Relaxed structures: P-421c Pd4Se(001) on I41md NbP(001)

2 cells of Pd4Se(001) on 5 of NbP(001), with [110] along [2-10]; the film is strained by +0.3% and +0.3% in the plane and −0.3% along its normal. The learned potential PET-MAD placed the film on the substrate, for up to three pairs of terminations. DFT then relaxed up to 6 Å on each side of the interface, with the rest of the substrate held and the rest of the film rigid, and the same atoms of each slab alone.

The interface (25 Nb, 25 P, 40 Pd and 10 Se atoms), relaxed in r2SCAN+rVV10:
100
Lattice="3.3343 6.6686 0 -6.6686 3.3343 0 0 0 40.32" pbc="T T F"
P -1.667 1.659 6.596
P -5.001 4.993 6.596
P -1.666 4.993 6.596
P 1.668 4.993 6.596
P -1.666 8.327 6.596
Nb -3.331 3.326 7.479
Nb 0.003 3.326 7.479
Nb -3.331 6.66 7.479
Nb 0.003 6.66 7.479
Nb -3.331 9.994 7.479
P 0.002 1.66 9.416
P -3.333 4.994 9.416
P 0.002 4.994 9.416
P -3.333 8.328 9.416
P 0.002 8.328 9.416
Nb -5 3.328 10.381
Nb -1.666 3.328 10.381
Nb -5 6.662 10.381
Nb -1.666 6.662 10.381
Nb 1.668 6.662 10.381
P 0 0 12.271
P -3.334 3.334 12.271
P 0 3.334 12.271
P -3.334 6.669 12.271
P 0 6.669 12.271
Nb -1.667 1.667 13.214
Nb -5.002 5.002 13.214
Nb -1.667 5.002 13.214
Nb 1.667 5.002 13.214
Nb -1.667 8.336 13.214
P -5.005 3.333 15.116
P -1.663 3.334 15.121
P 1.661 3.339 15.117
P -1.663 6.668 15.112
P 1.671 6.67 15.116
Nb -0.001 1.667 16.092
Nb -3.344 5.004 16.058
Nb 0.008 5.008 16.074
Nb -3.337 8.335 16.075
Nb 0.005 8.332 16.078
P -1.68 5.018 17.94
P -1.668 8.317 17.947
P -1.646 1.594 17.989
P -5.02 5.024 17.971
P 1.671 5.072 17.984
Nb -3.343 3.329 18.803
Nb -0.005 3.394 18.883
Nb -3.348 6.705 18.851
Nb -0.061 6.658 18.967
Nb -3.238 9.943 18.998
Pd -1.576 1.75 20.43
Pd -1.884 4.857 20.506
Pd 1.574 4.93 20.521
Pd -4.985 5.193 20.574
Pd -4.124 2.637 21.074
Pd -2.608 7.438 21.236
Pd -0.076 6.726 21.67
Pd -3.306 9.958 21.934
Pd -0.171 3.446 22.02
Se -4.269 6.392 22.741
Se -1.668 1.445 22.863
Pd -1.99 5.446 23.151
Pd -4.146 3.674 23.51
Pd 1.224 5.282 23.523
Pd -2.856 8.047 24.195
Pd -1.413 3.16 24.548
Pd -0.17 7.66 24.463
Pd 1.246 2.566 24.742
Se -5.794 3.495 25.324
Se -0.701 5.394 25.324
Pd -1.315 0.875 26.244
Pd -3.501 3.143 26.246
Pd 1.5 4.81 26.246
Pd -2.983 5.876 26.244
Pd -0.942 3.781 27.321
Pd -5.544 5.228 27.32
Pd -0.543 6.895 27.32
Pd -2.609 8.783 27.321
Se -2.41 2.004 28.197
Se -4.077 7.005 28.197
Pd -0.635 0.531 29.073
Pd -4.186 3.476 29.078
Pd 0.816 5.143 29.078
Pd -2.302 5.532 29.073
Pd -1.305 3.075 30.113
Pd -5.177 5.933 30.117
Pd -0.175 7.6 30.117
Pd -2.972 8.077 30.113
Se -5.749 3.673 30.997
Se -0.747 5.34 30.997
Pd -1.251 0.872 31.994
Pd -3.567 3.142 31.99
Pd 1.435 4.809 31.99
Pd -2.918 5.873 31.994
Pd -0.966 3.685 32.818
Pd -5.515 5.321 32.825
Pd -0.513 6.988 32.825
Pd -2.633 8.687 32.818
Se -2.413 2.007 33.841
Se -4.08 7.009 33.841

The strained slab of P-421c Pd4Se(001) alone (40 Pd and 10 Se atoms), relaxed in r2SCAN+rVV10:
50
Lattice="3.3343 6.6686 0 -6.6686 3.3343 0 0 0 26.88" pbc="T T F"
Pd -1.256 0.825 6.888
Pd -3.735 3.227 6.889
Pd 1.261 4.906 6.891
Pd -2.918 5.815 6.89
Pd -1.082 3.85 7.768
Pd -5.572 5.195 7.764
Pd -0.575 6.87 7.768
Pd -2.754 8.859 7.764
Se -2.496 2.026 8.542
Se -4.163 7.027 8.532
Pd -0.702 0.551 9.571
Pd -4.291 3.502 9.572
Pd 0.71 5.17 9.572
Pd -2.369 5.552 9.572
Pd -1.389 3.104 10.587
Pd -5.27 5.949 10.584
Pd -0.271 7.616 10.588
Pd -3.059 8.106 10.583
Se -5.83 3.691 11.49
Se -0.829 5.358 11.491
Pd -1.403 0.894 12.351
Pd -3.589 3.162 12.353
Pd 1.413 4.829 12.353
Pd -3.07 5.895 12.351
Pd -1.03 3.8 13.428
Pd -5.632 5.247 13.427
Pd -0.63 6.914 13.427
Pd -2.697 8.801 13.428
Se -2.497 2.023 14.305
Se -4.165 7.024 14.305
Pd -0.723 0.549 15.18
Pd -4.273 3.495 15.185
Pd 0.728 5.162 15.185
Pd -2.39 5.551 15.18
Pd -1.393 3.094 16.221
Pd -5.265 5.952 16.225
Pd -0.263 7.619 16.225
Pd -3.06 8.096 16.221
Se -5.836 3.692 17.104
Se -0.835 5.359 17.104
Pd -1.339 0.891 18.101
Pd -3.655 3.161 18.098
Pd 1.347 4.828 18.098
Pd -3.006 5.892 18.101
Pd -1.054 3.704 18.925
Pd -5.603 5.34 18.933
Pd -0.601 7.007 18.933
Pd -2.721 8.706 18.925
Se -2.501 2.026 19.948
Se -4.168 7.028 19.948

The interface (25 Nb, 25 P, 40 Pd and 10 Se atoms), relaxed in r2SCAN+rVV10:
100
Lattice="3.3343 6.6686 0 -6.6686 3.3343 0 0 0 40.32" pbc="T T F"
P -1.667 1.659 6.82
P -5.001 4.993 6.82
P -1.666 4.993 6.82
P 1.668 4.993 6.82
P -1.666 8.327 6.82
Nb -3.331 3.326 7.702
Nb 0.003 3.326 7.702
Nb -3.331 6.66 7.702
Nb 0.003 6.66 7.702
Nb -3.331 9.994 7.702
P 0.002 1.66 9.639
P -3.333 4.994 9.639
P 0.002 4.994 9.639
P -3.333 8.328 9.639
P 0.002 8.328 9.639
Nb -5 3.328 10.605
Nb -1.666 3.328 10.605
Nb -5 6.662 10.605
Nb -1.666 6.662 10.605
Nb 1.668 6.662 10.605
P 0 0 12.495
P -3.334 3.334 12.495
P 0 3.334 12.495
P -3.334 6.669 12.495
P 0 6.669 12.495
Nb -1.667 1.667 13.438
Nb -5.002 5.002 13.438
Nb -1.667 5.002 13.438
Nb 1.667 5.002 13.438
Nb -1.667 8.336 13.438
P -5.008 3.34 15.338
P -1.665 3.338 15.335
P -5.002 6.663 15.336
P -1.66 6.665 15.343
P 1.673 6.67 15.345
Nb -3.332 1.678 16.294
Nb -0.007 1.677 16.298
Nb -3.338 5.005 16.294
Nb 0.016 4.996 16.302
Nb -3.341 8.326 16.301
P -1.667 8.412 18.144
P -1.68 1.691 18.2
P -5.026 5.031 18.193
P -1.639 4.986 18.167
P 1.694 4.968 18.213
Nb 0 0.071 19.13
Nb -3.348 3.413 19.138
Nb -3.311 6.595 19.075
Nb 0.012 6.663 19.062
Nb -0.028 3.293 19.192
Pd -1.742 8.157 20.533
Pd 1.757 4.878 20.717
Pd -4.909 5.186 20.857
Pd -1.408 5.428 20.985
Se -1.87 2.968 21.255
Pd 0.647 7.29 21.545
Se 0.014 0.221 21.748
Pd -3.325 6.668 22.447
Pd 0.168 3.664 22.575
Pd -1.655 8.745 22.968
Pd -2.65 4.068 23.444
Pd 2.185 5.741 23.583
Pd -0.646 6.202 23.643
Pd -5.424 4.638 23.698
Se -3.205 1.803 24.549
Se 1.713 3.539 24.485
Pd -1.004 1.238 25.359
Pd -0.564 3.996 25.397
Pd -2.765 6.232 25.374
Pd -2.216 8.992 25.531
Pd -3.122 3.397 26.464
Pd 1.88 5.064 26.464
Pd -5.176 5.275 26.467
Pd -0.175 6.942 26.467
Se 0.017 0.167 27.343
Se -1.65 5.168 27.343
Pd -1.75 1.644 28.222
Pd 0.126 3.699 28.221
Pd -3.417 6.645 28.222
Pd -1.542 8.7 28.221
Pd -2.783 4.059 29.256
Pd -5.52 4.614 29.255
Pd 2.218 5.726 29.256
Pd -0.518 6.281 29.255
Se -3.316 1.836 30.207
Se 1.686 3.503 30.207
Pd -1.086 1.252 31.01
Pd -0.544 4.087 31.004
Pd -2.753 6.253 31.01
Pd -2.212 9.088 31.004
Pd -3.06 3.54 32.08
Pd -5.238 5.131 32.076
Pd 1.941 5.207 32.08
Pd -0.237 6.798 32.076
Se 0.016 0.172 33.218
Se -1.651 5.174 33.218
Pd -1.84 1.705 33.592
Pd 0.197 3.628 33.582
Pd -3.507 6.706 33.592
Pd -1.47 8.63 33.582

The strained slab of P-421c Pd4Se(001) alone (40 Pd and 10 Se atoms), relaxed in r2SCAN+rVV10:
50
Lattice="3.3343 6.6686 0 -6.6686 3.3343 0 0 0 25.92" pbc="T T F"
Se 0.066 0.141 6.615
Pd -0.35 7.229 6.833
Pd -2.842 3.146 6.87
Pd -4.91 5.175 7.099
Pd 1.66 5.159 7.113
Se -1.599 5.193 7.159
Pd -1.466 1.208 8.201
Pd -1.739 9.108 8.22
Pd -0.165 3.573 8.315
Pd -3.09 6.761 8.312
Pd -2.804 4.176 9.396
Pd -0.434 6.181 9.371
Pd -5.673 4.631 9.563
Pd 2.459 5.71 9.571
Se -3.271 1.84 10
Se 1.713 3.507 10.196
Pd -0.519 4.045 11.144
Pd -2.709 6.324 11.146
Pd -1.147 1.347 11.197
Pd -2.064 9.011 11.202
Pd -3.084 3.408 12.199
Pd 1.917 5.075 12.199
Pd -5.138 5.286 12.203
Pd -0.137 6.953 12.203
Se 0.055 0.178 13.079
Se -1.613 5.179 13.079
Pd -1.712 1.655 13.958
Pd 0.163 3.71 13.956
Pd -3.38 6.656 13.958
Pd -1.504 8.711 13.956
Pd -2.746 4.07 14.991
Pd -5.482 4.625 14.99
Pd 2.256 5.737 14.991
Pd -0.481 6.292 14.99
Se -3.278 1.847 15.943
Se 1.723 3.514 15.943
Pd -1.049 1.263 16.745
Pd -0.507 4.098 16.739
Pd -2.716 6.264 16.745
Pd -2.174 9.099 16.739
Pd -3.023 3.551 17.815
Pd -5.201 5.142 17.811
Pd 1.979 5.218 17.815
Pd -0.199 6.809 17.811
Se 0.053 0.183 18.953
Se -1.614 5.185 18.953
Pd -1.802 1.716 19.327
Pd 0.235 3.639 19.318
Pd -3.469 6.717 19.327
Pd -1.432 8.641 19.318

The interface (25 Nb, 25 P, 40 Pd and 10 Se atoms), relaxed in r2SCAN+rVV10:
100
Lattice="3.3343 6.6686 0 -6.6686 3.3343 0 0 0 40.32" pbc="T T F"
P -1.667 1.659 6.765
P -5.001 4.993 6.765
P -1.666 4.993 6.765
P 1.668 4.993 6.765
P -1.666 8.327 6.765
Nb -3.331 3.326 7.647
Nb 0.003 3.326 7.647
Nb -3.331 6.66 7.647
Nb 0.003 6.66 7.647
Nb -3.331 9.994 7.647
P 0.002 1.66 9.584
P -3.333 4.994 9.584
P 0.002 4.994 9.584
P -3.333 8.328 9.584
P 0.002 8.328 9.584
Nb -5 3.328 10.55
Nb -1.666 3.328 10.55
Nb -5 6.662 10.55
Nb -1.666 6.662 10.55
Nb 1.668 6.662 10.55
P 0 0 12.44
P -3.334 3.334 12.44
P 0 3.334 12.44
P -3.334 6.669 12.44
P 0 6.669 12.44
Nb -1.667 1.667 13.383
Nb -5.002 5.002 13.383
Nb -1.667 5.002 13.383
Nb 1.667 5.002 13.383
Nb -1.667 8.336 13.383
P -5.005 3.328 15.289
P -1.664 3.328 15.281
P -4.993 6.662 15.284
P -1.665 6.67 15.282
P 1.678 6.67 15.286
Nb 0.002 1.662 16.24
Nb -3.334 4.996 16.217
Nb 0.015 4.996 16.218
Nb 0.003 8.331 16.247
Nb -3.327 8.332 16.257
P -1.686 1.636 18.147
P -1.645 5.006 18.08
P 1.652 4.982 18.148
P -4.979 4.992 18.161
P -1.637 8.31 18.175
Nb -3.286 3.354 19.05
Nb 0.002 0.013 19.072
Nb -0.021 3.326 19.091
Nb -3.316 6.632 19.059
Nb -0.012 6.617 19.169
Se -1.696 4.168 20.957
Se -3.463 8.38 21.112
Pd -0.362 1.414 21.241
Pd -3.039 1.821 21.231
Pd 1.606 3.234 21.242
Pd -1.675 6.522 21.396
Pd 1.1 5.976 21.899
Pd -3.825 4.319 22.129
Pd -0.466 3.793 23.004
Pd -2.012 8.824 22.974
Se -5.702 5.103 23.468
Se -0.509 6.854 23.645
Pd -2.595 2.269 23.977
Pd -4.311 7.156 24.051
Pd 2.593 6.826 24.28
Pd -2.332 5.241 24.361
Pd -4.606 3.923 25.315
Pd 0.395 5.497 25.397
Pd -0.1 2.768 25.485
Pd -1.769 7.842 25.512
Se -2.339 3.376 26.245
Se -4.006 8.377 26.245
Pd -0.144 0.616 27.124
Pd -1.812 5.617 27.124
Pd -4.545 6.136 27.122
Pd 0.457 7.803 27.122
Pd -0.783 3.175 28.199
Pd -3.897 3.574 28.198
Pd 1.105 5.241 28.198
Pd -2.45 8.176 28.199
Se -5.673 5.043 29.048
Se -0.671 6.71 29.048
Pd -2.543 1.836 29.945
Pd -2.138 4.914 29.947
Pd 2.864 6.581 29.947
Pd -4.21 6.838 29.945
Pd -0.086 2.804 30.97
Pd -4.596 3.95 30.969
Pd 0.406 5.617 30.969
Pd -1.753 7.806 30.97
Se -2.339 3.373 31.973
Se -4.006 8.375 31.973
Pd -0.084 0.604 32.788
Pd -1.751 5.605 32.788
Pd -4.598 6.147 32.786
Pd 0.404 7.814 32.786
Pd -0.606 3.09 33.621
Pd -4.077 3.662 33.616
Pd 0.925 5.329 33.616
Pd -2.273 8.091 33.621

The strained slab of P-421c Pd4Se(001) alone (40 Pd and 10 Se atoms), relaxed in r2SCAN+rVV10:
50
Lattice="3.3343 6.6686 0 -6.6686 3.3343 0 0 0 26.88" pbc="T T F"
Se -2.255 3.32 6.975
Se -3.924 8.323 6.975
Pd -0.083 0.534 7.914
Pd -1.75 5.535 7.914
Pd -4.428 6.109 7.915
Pd 0.573 7.775 7.914
Pd -0.694 3.116 8.836
Pd -3.818 3.525 8.835
Pd 1.183 5.192 8.835
Pd -2.362 8.118 8.835
Se -5.59 4.988 9.754
Se -0.589 6.655 9.754
Pd -2.439 1.774 10.645
Pd -2.074 4.869 10.644
Pd 2.928 6.536 10.644
Pd -4.106 6.775 10.645
Pd 0.004 2.79 11.688
Pd -4.517 3.852 11.691
Pd 0.484 5.519 11.691
Pd -1.664 7.792 11.689
Se -2.255 3.322 12.572
Se -3.922 8.324 12.572
Pd -4.461 6.083 13.449
Pd 0.541 7.75 13.449
Pd -0.06 0.563 13.451
Pd -1.727 5.564 13.451
Pd -0.699 3.122 14.526
Pd -3.813 3.521 14.525
Pd 1.189 5.188 14.525
Pd -2.366 8.123 14.526
Se -5.589 4.99 15.376
Se -0.587 6.657 15.376
Pd -2.458 1.783 16.273
Pd -2.054 4.861 16.274
Pd 2.948 6.528 16.274
Pd -4.126 6.785 16.273
Pd -0.002 2.751 17.297
Pd -4.512 3.897 17.296
Pd 0.49 5.564 17.296
Pd -1.669 7.753 17.297
Se -2.255 3.32 18.3
Se -3.922 8.322 18.3
Pd 0 0.551 19.115
Pd -1.667 5.552 19.115
Pd -4.513 6.094 19.113
Pd 0.488 7.761 19.113
Pd -0.522 3.037 19.948
Pd -3.993 3.609 19.943
Pd 1.009 5.276 19.943
Pd -2.189 8.038 19.948
